Relaxed point defects in In2BeSiN4 (I-4)

Each is one defect in a periodic cell, named by the atoms that it adds and removes. Nearby atoms may have rearranged, and its site needn't be the most stable one. Unless it was free, the lattice is the bulk crystal's, which may come from another functional.

In in place of one Be atom (Be9In21N40Si10, charge +1), relaxed in r2SCAN:
80
Lattice="-4.596 0 -8.645 -4.596 -9.192 0 -9.192 4.596 0" pbc="T T T"
Si -11.418 -6.876 -8.571
In -9.178 -4.593 -8.63
In -13.818 -4.513 -8.559
Si -16.099 -2.29 -8.643
Si -11.485 -2.291 -8.63
In -9.164 -0.074 -8.569
In -4.598 -0.006 -8.607
Si -11.571 2.27 -8.594
N -15.28 -5.783 -7.604
N -16.904 -3.435 -7.582
N -12.295 -3.409 -7.558
N -7.706 -3.427 -7.576
N -15.271 -1.169 -7.57
N -6.083 -1.17 -7.579
N -7.708 1.178 -7.571
N -10.602 -5.76 -7.514
N -10.685 -1.168 -7.549
N -12.372 1.142 -7.54
In -9.15 -6.902 -6.452
Be -16.092 -4.612 -6.512
Be -11.479 -4.576 -6.488
Be -6.898 -4.59 -6.48
In -13.761 -2.263 -6.487
In -9.181 -2.285 -6.496
In -4.646 -2.337 -6.487
Be -11.508 -0.002 -6.468
Be -6.889 -0.005 -6.485
In -9.221 2.292 -6.511
N -14.901 -3.785 -5.454
N -3.465 -0.887 -5.459
N -12.673 -5.412 -5.445
N -8.059 -5.412 -5.37
N -5.748 -3.784 -5.37
N -10.326 -3.715 -5.433
N -12.66 -0.813 -5.368
N -8.057 -0.82 -5.395
N -10.325 0.818 -5.4
N -5.71 0.811 -5.396
In -6.793 -6.872 -4.404
Si -13.789 -4.598 -4.364
Si -9.21 -4.531 -4.38
Si -4.575 -0.074 -4.394
In -6.976 2.268 -4.427
Si -4.595 -4.582 -4.31
In -11.494 -2.29 -4.325
In -6.906 -2.299 -4.338
Si -9.204 -0.009 -4.33
In -11.492 2.285 -4.341
N -8.171 -8.213 -3.427
N -10.209 -5.588 -3.421
N -8.385 -3.466 -3.252
N -13.003 -3.445 -3.287
N -10.018 -1.134 -3.256
N -5.406 -1.136 -3.268
N -8.368 1.114 -3.263
N -9.984 3.438 -3.299
N -5.418 -5.711 -3.239
N -3.771 -3.454 -3.25
In -9.182 -6.895 -2.166
Be -4.607 -6.876 -2.159
In -6.838 -4.507 -2.173
Be -9.214 -2.308 -2.16
Be -4.577 -2.284 -2.16
In -6.949 -0.084 -2.191
In -11.495 -0.001 -2.167
Be -9.187 2.283 -2.176
In -11.584 -4.546 -2.143
In -2.199 -0.057 -2.144
N -5.758 -7.712 -1.052
N -10.381 -3.125 -1.071
N -12.627 -1.469 -1.07
N -8.049 -1.509 -1.054
N -3.411 -1.468 -1.074
N -10.357 1.469 -1.079
N -8.041 3.108 -1.066
N -5.728 -3.088 -1.041
N -7.877 -5.881 -0.896
N -5.91 1.285 -0.916
Si -2.291 -2.308 -0.005
In -9.211 -0.014 -0.013

In in place of one Si atom (Be10In21N40Si9, charge -1), loosely relaxed in r2SCAN:
80
Lattice="-4.596 0 -8.645 -4.596 -9.192 0 -9.192 4.596 0" pbc="T T T"
In -9.183 -4.617 -8.622
Si -16.082 -2.296 -8.643
Si -11.5 -2.31 -8.624
In -4.585 0.002 -8.595
N -15.217 -5.763 -7.651
N -7.772 1.162 -7.663
N -10.691 -5.733 -7.58
N -16.887 -3.423 -7.577
N -7.709 -3.439 -7.569
N -15.266 -1.167 -7.569
N -10.66 -1.171 -7.589
N -6.08 -1.177 -7.586
N -12.287 1.132 -7.63
N -12.324 -3.411 -7.54
Be -6.949 0.042 -6.552
In -9.194 -6.855 -6.514
Be -16.037 -4.639 -6.543
Be -11.507 -4.588 -6.483
Be -6.895 -4.597 -6.476
In -13.797 -2.285 -6.463
In -9.194 -2.3 -6.498
Be -11.472 -0.001 -6.507
In -13.78 2.241 -6.532
In -9.191 2.294 -6.518
N -5.915 0.984 -5.598
N -12.468 3.591 -5.606
N -12.689 -5.406 -5.402
N -8.06 -5.416 -5.385
N -14.927 -3.761 -5.391
N -10.327 -3.772 -5.393
N -5.721 -3.785 -5.395
N -12.642 -0.816 -5.391
N -8.06 -0.839 -5.404
N -10.3 0.805 -5.415
In -11.527 -6.868 -4.333
In -6.862 -6.863 -4.302
Si -13.801 -4.587 -4.326
Si -9.205 -4.603 -4.318
In -11.488 -2.301 -4.324
In -6.927 -2.333 -4.33
Si -13.769 0.013 -4.317
Si -9.186 -0.01 -4.338
In -4.59 -0.009 -4.321
In -11.449 2.269 -4.331
N -10.033 -5.728 -3.257
N -12.969 -3.458 -3.255
N -10.009 -1.136 -3.261
N -8.387 1.127 -3.257
N -5.385 -5.702 -3.242
N -8.392 -3.486 -3.246
N -3.756 -3.46 -3.249
N -10.006 3.467 -3.248
N -5.596 -1.326 -3.052
N -8.19 -7.887 -3.042
In -11.501 -4.599 -2.157
In -6.882 -4.582 -2.161
Be -9.201 -2.311 -2.157
In -11.482 0.001 -2.166
Be -9.197 2.302 -2.159
Be -4.585 -6.88 -2.143
Be -9.153 -6.842 -2.119
Be -4.64 -2.347 -2.103
In -6.956 -0.015 -2.132
In -2.238 0.003 -2.099
N -10.37 -3.12 -1.076
N -12.606 -1.463 -1.065
N -3.428 -1.5 -1.07
N -10.355 1.462 -1.062
N -5.773 1.48 -1.107
N -8.04 3.128 -1.066
N -5.717 -7.692 -1.019
N -8.016 -6.005 -1.04
N -5.765 -3.172 -0.997
N -8.06 -1.512 -1.035
In -4.624 -0.011 -0.073
Si -6.898 -6.871 -0.003
In -9.174 -4.555 -0.004
Si -2.302 -2.309 0.001
In -9.199 -0.019 0
Si -6.886 2.295 -0.03
